Relaxed structures: R-3m RbLuS2(0001) on P63mc ZnS(0001)A [4H polytype]

4 cells of RbLuS2(0001) on 4 of ZnS(0001)A, with [2-1-10] along [11-20]; the film is strained by −3.9% and −3.9% in the plane and +2.7% along its normal. The learned potential PET-MAD placed the film on the substrate, for up to three pairs of terminations. DFT then relaxed up to 6 Å on each side of the interface, with the rest of the substrate held and the rest of the film rigid, and the same atoms of each slab alone.

The interface (12 Lu, 12 Rb, 56 S and 32 Zn atoms), relaxed in r2SCAN+rVV10:
112
Lattice="7.5918 0 0 -3.7959 6.5747 0 0 0 64" pbc="T T F"
S 3.794 2.159 7.047
S -1.864 5.505 7.049
S 1.863 5.505 7.049
Zn 3.795 0.009 7.926
Zn 2.279 3.515 7.982
Zn 5.309 3.516 7.98
Zn 3.794 6.139 7.981
S -0.002 0.02 10.245
S -1.886 3.282 10.245
S 1.881 3.282 10.245
S 3.795 0.003 10.272
Zn 1.915 1.089 11.03
Zn 5.675 1.089 11.029
Zn -0.002 4.406 11.029
Zn 3.793 4.387 11.041
S 1.898 1.096 13.362
S 5.694 1.096 13.362
S 0 4.383 13.362
S 3.796 4.383 13.362
Zn 0 0 14.141
Zn 3.796 0 14.141
Zn -1.898 3.287 14.141
Zn 1.898 3.287 14.141
S 0 0 16.465
S 3.796 0 16.465
S -1.898 3.287 16.465
S 1.898 3.287 16.465
Zn 0 2.192 17.244
Zn 3.796 2.192 17.244
Zn -1.898 5.479 17.244
Zn 1.898 5.479 17.244
S 0 2.192 19.574
S 3.796 2.192 19.574
S -1.898 5.479 19.574
S 1.898 5.479 19.574
Zn 0 0 20.354
Zn 3.796 0 20.354
Zn -1.898 3.287 20.354
Zn 1.898 3.287 20.354
S 0 0 22.677
S 3.796 0 22.677
S -1.898 3.287 22.677
S 1.898 3.287 22.677
Zn 1.898 1.096 23.456
Zn 5.694 1.096 23.456
Zn 0 4.383 23.456
Zn 3.796 4.383 23.456
S 5.699 1.087 25.752
S 1.905 1.158 25.809
S 0.064 4.339 25.813
S 3.741 4.337 25.809
Zn -3.779 6.559 26.441
Zn -1.893 3.288 26.455
Zn -0.004 6.561 26.453
Zn 1.904 3.277 26.908
S 5.7 3.264 28.779
S -3.784 6.557 28.761
S 0.013 6.563 28.776
Zn -1.884 5.46 29.005
S 1.908 3.271 29.418
Zn 1.916 5.7 29.848
Zn -0.194 2.047 29.85
Zn 4.013 2.053 29.878
S 5.716 1.066 31.322
Rb -0.462 2.381 34.169
Rb 1.448 5.703 34.164
S 3.333 0.204 36.339
S 1.457 3.481 36.347
S 5.232 3.491 36.339
S 7.15 0.193 36.352
Lu 1.459 1.288 37.824
Lu 5.231 1.3 37.823
Lu -0.462 4.587 37.82
Lu 3.356 4.573 37.825
S -0.447 2.387 39.336
S 3.343 2.39 39.344
S -2.35 5.677 39.342
S 1.45 5.674 39.336
Rb 3.347 0.196 41.715
Rb 7.143 0.196 41.715
Rb 1.449 3.483 41.715
Rb 5.245 3.483 41.715
S 1.449 1.29 44.118
S 5.245 1.29 44.118
S -0.449 4.577 44.118
S 3.347 4.577 44.118
Lu -0.449 2.387 45.618
Lu 3.347 2.387 45.618
Lu -2.347 5.675 45.618
Lu 1.449 5.675 45.618
S 3.347 0.196 47.118
S 7.143 0.196 47.118
S 1.449 3.483 47.118
S 5.245 3.483 47.118
Rb 1.449 1.291 49.517
Rb 5.245 1.291 49.517
Rb -0.449 4.579 49.517
Rb 3.347 4.579 49.517
S -0.451 2.386 51.865
S 3.349 2.383 51.857
S -2.345 5.67 51.857
S 1.447 5.673 51.865
Lu 3.337 0.197 53.376
Lu 7.155 0.184 53.38
Lu 1.461 3.471 53.38
Lu 5.234 3.484 53.376
S 1.464 1.282 54.884
S 5.23 1.297 54.879
S -0.464 4.584 54.879
S 3.362 4.569 54.884
Rb -0.439 2.381 56.994
Rb 1.459 5.668 56.994

The strained slab of R-3m RbLuS2(0001) alone (12 Lu, 12 Rb and 24 S atoms), relaxed in r2SCAN+rVV10:
48
Lattice="7.5918 0 0 -3.7959 6.5747 0 0 0 35.84" pbc="T T F"
Rb -0.616 1.145 6.582
Rb 1.282 4.432 6.582
S 1.297 2.232 8.649
S 5.061 2.251 8.634
S -0.633 5.538 8.634
S 3.195 5.519 8.649
Lu 1.296 0.041 10.146
Lu 5.062 0.059 10.135
Lu -0.632 3.346 10.135
Lu 3.194 3.329 10.146
S -0.615 1.144 11.631
S 3.177 1.147 11.643
S -2.517 4.434 11.643
S 1.283 4.432 11.631
Rb 1.282 2.242 14.021
Rb 5.078 2.242 14.021
Rb -0.616 5.529 14.021
Rb 3.18 5.529 14.021
S 1.282 0.049 16.423
S 5.078 0.049 16.423
S -0.616 3.336 16.423
S 3.18 3.336 16.423
Lu -0.616 1.146 17.924
Lu 3.179 1.146 17.924
Lu -2.514 4.433 17.924
Lu 1.282 4.433 17.924
S 1.282 2.242 19.424
S 5.077 2.242 19.424
S -0.617 5.529 19.424
S 3.179 5.529 19.424
Rb 1.282 0.05 21.823
Rb 5.078 0.05 21.823
Rb -0.616 3.337 21.823
Rb 3.18 3.337 21.823
S -0.618 1.145 24.17
S 3.182 1.142 24.163
S -2.512 4.429 24.163
S 1.28 4.432 24.17
Lu 1.294 2.23 25.685
Lu 5.067 2.243 25.681
Lu -0.627 5.53 25.681
Lu 3.192 5.517 25.685
S 1.296 0.04 27.19
S 5.062 0.056 27.185
S -0.631 3.343 27.185
S 3.194 3.327 27.19
Rb -0.606 1.14 29.3
Rb 1.292 4.427 29.3

The interface (12 Lu, 12 Rb, 56 S and 32 Zn atoms), relaxed in r2SCAN+rVV10:
112
Lattice="7.5918 0 0 -3.7959 6.5747 0 0 0 64" pbc="T T F"
S -1.9 3.336 6.928
S -3.764 6.56 6.926
S -0.039 6.561 6.928
Zn -1.901 5.486 7.815
Zn -0.384 1.977 7.856
Zn 4.178 1.977 7.857
Zn 1.894 5.923 7.859
S 0.001 2.197 10.128
S 3.793 2.196 10.128
S 1.897 5.48 10.13
S -1.899 5.483 10.169
Zn -1.899 3.304 10.921
Zn 1.897 3.291 10.906
Zn -3.784 6.572 10.921
Zn -0.013 6.571 10.921
S 0 0 13.245
S 3.796 0 13.245
S -1.898 3.287 13.245
S 1.898 3.287 13.245
Zn 1.898 1.096 14.024
Zn 5.694 1.096 14.024
Zn 0 4.383 14.024
Zn 3.796 4.383 14.024
S 1.898 1.096 16.354
S 5.694 1.096 16.354
S 0 4.383 16.354
S 3.796 4.383 16.354
Zn 0 0 17.134
Zn 3.796 0 17.134
Zn -1.898 3.287 17.134
Zn 1.898 3.287 17.134
S 0 0 19.457
S 3.796 0 19.457
S -1.898 3.287 19.457
S 1.898 3.287 19.457
Zn 0 2.192 20.236
Zn 3.796 2.192 20.236
Zn -1.898 5.479 20.236
Zn 1.898 5.479 20.236
S 0 2.192 22.567
S 3.796 2.192 22.567
S -1.898 5.479 22.567
S 1.898 5.479 22.567
Zn 0 0 23.346
Zn 3.796 0 23.346
Zn -1.898 3.287 23.346
Zn 1.898 3.287 23.346
S 3.803 0.052 25.656
S 1.939 3.287 25.673
S 5.662 3.286 25.674
S 3.8 6.487 25.735
Zn 0.004 4.389 26.264
Zn 1.863 1.111 26.43
Zn 5.741 1.112 26.439
Zn 3.801 4.289 26.694
S 0.011 4.443 28.536
S 1.854 1.135 28.808
S 5.761 1.141 28.821
Zn 3.808 0.044 28.927
Zn 3.808 6.402 29.117
S 3.807 4.148 29.166
Zn -1.552 3.303 29.898
Zn 1.579 3.285 29.881
S 0.022 2.993 31.515
Rb -0.612 1.168 34.302
Rb 1.251 4.448 34.303
S 1.282 2.251 36.499
S 5.059 2.259 36.485
S -0.637 5.549 36.49
S 3.181 5.536 36.497
Lu 1.283 0.057 37.972
Lu 5.059 0.069 37.967
Lu 3.184 3.344 37.969
Lu -0.636 3.357 37.968
S -0.622 1.157 39.484
S 3.17 1.159 39.491
S -2.524 4.446 39.492
S 1.277 4.444 39.484
Rb 1.275 2.253 41.864
Rb 5.071 2.253 41.864
Rb -0.622 5.54 41.864
Rb 3.173 5.54 41.864
S 1.275 0.06 44.266
S 5.071 0.06 44.266
S -0.622 3.347 44.266
S 3.174 3.347 44.266
Lu -0.623 1.157 45.766
Lu 3.173 1.157 45.766
Lu -2.521 4.444 45.766
Lu 1.275 4.444 45.766
S 1.275 2.253 47.267
S 5.071 2.253 47.267
S -0.623 5.54 47.267
S 3.173 5.54 47.267
Rb 1.275 0.061 49.666
Rb 5.071 0.061 49.666
Rb -0.623 3.348 49.666
Rb 3.173 3.348 49.666
S -0.625 1.155 52.013
S 3.175 1.153 52.005
S -2.519 4.44 52.005
S 1.273 4.443 52.013
Lu 1.287 2.241 53.528
Lu 5.061 2.254 53.524
Lu -0.633 5.541 53.524
Lu 3.185 5.528 53.528
S 1.29 0.051 55.033
S 5.056 0.066 55.028
S 3.188 3.338 55.033
S -0.638 3.354 55.028
Rb -0.613 1.151 57.142
Rb 1.285 4.438 57.142
